Relaxed crystal structures

TaRhTe4 (Pmn21), relaxed in r2SCAN+D4:
{"group": "Pmn2_1", "cell": {"a": 3.782, "b": 12.702, "c": 13.414}, "sites": [["Rh", "2a", 0, 0.0339, 0], ["Rh", "2a", 0, 0.2512, 0.493], ["Ta", "2a", 0, 0.5531, 0.0033], ["Ta", "2a", 0, 0.7679, 0.4921], ["Te", "2a", 0, 0.0653, 0.3995], ["Te", "2a", 0, 0.1759, 0.8517], ["Te", "2a", 0, 0.3506, 0.1053], ["Te", "2a", 0, 0.3917, 0.6437], ["Te", "2a", 0, 0.5658, 0.3922], ["Te", "2a", 0, 0.6929, 0.8573], ["Te", "2a", 0, 0.8482, 0.093], ["Te", "2a", 0, 0.9105, 0.6358]]}

Ta2NbTe6 (C2/m), relaxed in r2SCAN+D4:
{"group": "C2/m", "cell": {"a": 14.917, "b": 3.686, "c": 9.539, "beta": 111.56}, "sites": [["Ta", "4i", 0.3605, 0, 0.7091], ["Nb", "2a", 0, 0, 0], ["Te", "4i", 0.0069, 0, 0.3055], ["Te", "4i", 0.2947, 0, 0.3808], ["Te", "4i", 0.3522, 0, 0.9836]]}
